Relaxed structures from a DFT study of HCl adsorbed on Rh(111) precovered with 6.0 Cl per nm²

They can include metastable forms and reference structures, such as a clean host or a free molecule. Learned potentials proposed many of the starting structures, and made any amorphous part.

A slab (Cl7HRh64), relaxed in rev-vdW-DF2 with the first 32 atoms held:
72
Lattice="10.7803 0 0 -5.3901 9.336 0 0 0 22.5" pbc="T T F"
Rh 0 1.556 6
Rh 2.695 1.556 6
Rh 5.39 1.556 6
Rh 8.085 1.556 6
Rh -1.347 3.89 6
Rh 1.347 3.89 6
Rh 4.043 3.89 6
Rh 6.738 3.89 6
Rh -2.695 6.224 6
Rh 0 6.224 6
Rh 2.695 6.224 6
Rh 5.39 6.224 6
Rh -4.043 8.558 6
Rh -1.348 8.558 6
Rh 1.348 8.558 6
Rh 4.043 8.558 6
Rh 1.347 0.778 8.2
Rh 4.043 0.778 8.2
Rh 6.738 0.778 8.2
Rh 9.433 0.778 8.2
Rh 0 3.112 8.2
Rh 2.695 3.112 8.2
Rh 5.39 3.112 8.2
Rh 8.085 3.112 8.2
Rh -1.347 5.446 8.2
Rh 1.347 5.446 8.2
Rh 4.043 5.446 8.2
Rh 6.738 5.446 8.2
Rh -2.695 7.78 8.2
Rh 0 7.78 8.2
Rh 2.695 7.78 8.2
Rh 5.39 7.78 8.2
Rh -0.008 0.013 10.4
Rh 5.391 0.01 10.362
Rh 1.351 2.327 10.362
Rh 4.04 2.341 10.429
Rh 6.729 2.35 10.374
Rh 9.423 2.32 10.37
Rh -2.69 4.662 10.366
Rh -0.005 4.681 10.367
Rh 2.679 4.654 10.374
Rh 5.382 4.669 10.357
Rh -4.053 7.018 10.37
Rh -1.36 7 10.368
Rh 1.361 7.001 10.369
Rh 4.052 6.997 10.39
Rh -2.683 9.333 10.37
Rh 2.686 9.328 10.401
Rh -0.035 1.545 12.528
Rh -1.361 3.902 12.524
Rh 1.342 3.889 12.525
Rh 6.733 3.894 12.522
Rh -2.684 6.23 12.526
Rh -0.01 6.209 12.524
Rh 2.693 6.203 12.54
Rh 5.394 6.257 12.514
Rh 1.368 8.539 12.525
Rh -1.349 8.555 12.524
Rh 2.725 1.532 12.57
Rh 5.392 1.595 12.575
Rh 8.065 1.564 12.564
Rh 4.001 3.885 12.579
Rh -4.034 8.575 12.555
Rh 4.037 8.557 12.599
Cl -0.09 3.154 14.413
Cl 6.793 5.528 14.417
Cl 0.021 7.683 14.417
Cl 2.084 0.338 14.558
Cl 6.754 1.66 14.558
Cl 3.255 5.106 14.629
H 3.807 7.097 15.144
Cl 4.017 8.415 15.099

A slab (Cl7HRh64), relaxed in rev-vdW-DF2 with the first 32 atoms held:
72
Lattice="10.7803 0 0 -5.3901 9.336 0 0 0 22.5" pbc="T T F"
Rh 0 1.556 6
Rh 2.695 1.556 6
Rh 5.39 1.556 6
Rh 8.085 1.556 6
Rh -1.347 3.89 6
Rh 1.347 3.89 6
Rh 4.043 3.89 6
Rh 6.738 3.89 6
Rh -2.695 6.224 6
Rh 0 6.224 6
Rh 2.695 6.224 6
Rh 5.39 6.224 6
Rh -4.043 8.558 6
Rh -1.348 8.558 6
Rh 1.348 8.558 6
Rh 4.043 8.558 6
Rh 1.347 0.778 8.2
Rh 4.043 0.778 8.2
Rh 6.738 0.778 8.2
Rh 9.433 0.778 8.2
Rh 0 3.112 8.2
Rh 2.695 3.112 8.2
Rh 5.39 3.112 8.2
Rh 8.085 3.112 8.2
Rh -1.347 5.446 8.2
Rh 1.347 5.446 8.2
Rh 4.043 5.446 8.2
Rh 6.738 5.446 8.2
Rh -2.695 7.78 8.2
Rh 0 7.78 8.2
Rh 2.695 7.78 8.2
Rh 5.39 7.78 8.2
Rh 2.698 0 10.357
Rh 8.081 0.012 10.366
Rh -1.341 2.331 10.367
Rh 1.349 2.337 10.354
Rh 4.028 2.33 10.388
Rh 6.72 2.337 10.378
Rh -2.696 4.675 10.364
Rh -0.009 4.659 10.414
Rh 2.691 4.686 10.375
Rh 5.39 4.652 10.405
Rh -4.042 7.016 10.372
Rh -1.359 7.001 10.419
Rh 1.337 6.998 10.368
Rh 4.054 6.993 10.367
Rh 0.009 9.326 10.37
Rh 5.374 9.33 10.366
Rh 8.086 1.545 12.526
Rh -0.018 1.563 12.528
Rh 2.687 1.562 12.506
Rh -1.327 3.888 12.543
Rh 6.7 3.866 12.537
Rh 2.703 6.225 12.518
Rh -4.054 8.556 12.522
Rh 1.347 8.564 12.521
Rh 4.049 8.571 12.521
Rh 5.382 1.547 12.561
Rh 1.35 3.91 12.555
Rh 4.03 3.913 12.581
Rh -0.029 6.207 12.592
Rh 5.407 6.226 12.553
Rh -2.706 6.256 12.572
Rh -1.319 8.554 12.562
Cl 1.203 0.755 14.414
Cl 8.126 3.031 14.412
Cl 2.783 7.847 14.42
Cl 4.737 0.411 14.555
Cl 2.67 3.955 14.617
Cl 6.704 6.252 14.558
Cl -0.078 6.06 15.131
H 1.01 5.309 15.206

A slab (Cl7HRh64), relaxed in rev-vdW-DF2 with the first 32 atoms held:
72
Lattice="10.7803 0 0 -5.3901 9.336 0 0 0 22.5" pbc="T T F"
Rh 0 1.556 6
Rh 2.695 1.556 6
Rh 5.39 1.556 6
Rh 8.085 1.556 6
Rh -1.347 3.89 6
Rh 1.347 3.89 6
Rh 4.043 3.89 6
Rh 6.738 3.89 6
Rh -2.695 6.224 6
Rh 0 6.224 6
Rh 2.695 6.224 6
Rh 5.39 6.224 6
Rh -4.043 8.558 6
Rh -1.348 8.558 6
Rh 1.348 8.558 6
Rh 4.043 8.558 6
Rh 1.347 0.778 8.2
Rh 4.043 0.778 8.2
Rh 6.738 0.778 8.2
Rh 9.433 0.778 8.2
Rh 0 3.112 8.2
Rh 2.695 3.112 8.2
Rh 5.39 3.112 8.2
Rh 8.085 3.112 8.2
Rh -1.347 5.446 8.2
Rh 1.347 5.446 8.2
Rh 4.043 5.446 8.2
Rh 6.738 5.446 8.2
Rh -2.695 7.78 8.2
Rh 0 7.78 8.2
Rh 2.695 7.78 8.2
Rh 5.39 7.78 8.2
Rh 8.08 0.004 10.344
Rh 10.772 0.005 10.394
Rh 1.356 2.324 10.366
Rh 4.043 2.348 10.373
Rh 6.726 2.342 10.411
Rh 9.424 2.33 10.364
Rh -2.683 4.663 10.371
Rh -0.006 4.68 10.367
Rh 2.674 4.668 10.372
Rh 5.392 4.672 10.364
Rh -1.361 7.014 10.413
Rh 1.347 7.005 10.399
Rh 4.045 7.008 10.359
Rh 6.725 7 10.394
Rh -2.711 9.327 10.373
Rh -0.004 9.332 10.362
Rh 0.009 1.537 12.524
Rh 2.69 1.565 12.526
Rh 5.397 1.595 12.54
Rh -1.351 3.891 12.517
Rh 1.351 3.895 12.531
Rh 4.036 3.883 12.541
Rh 2.661 6.222 12.529
Rh 5.381 6.244 12.52
Rh -1.358 8.543 12.542
Rh 1.352 8.556 12.539
Rh 8.062 1.554 12.553
Rh 6.769 3.881 12.573
Rh -2.699 6.217 12.556
Rh -0.008 6.253 12.59
Rh -4.063 8.553 12.576
Rh 4.032 8.578 12.552
Cl 4.065 0.817 14.396
Cl 0.044 3.049 14.405
Cl 3.944 5.428 14.404
Cl 8.007 0.025 14.452
Cl 7.492 5.066 14.614
Cl -4.466 8.546 14.828
Cl -0.114 6.411 15.12
H -1.321 5.863 15.202
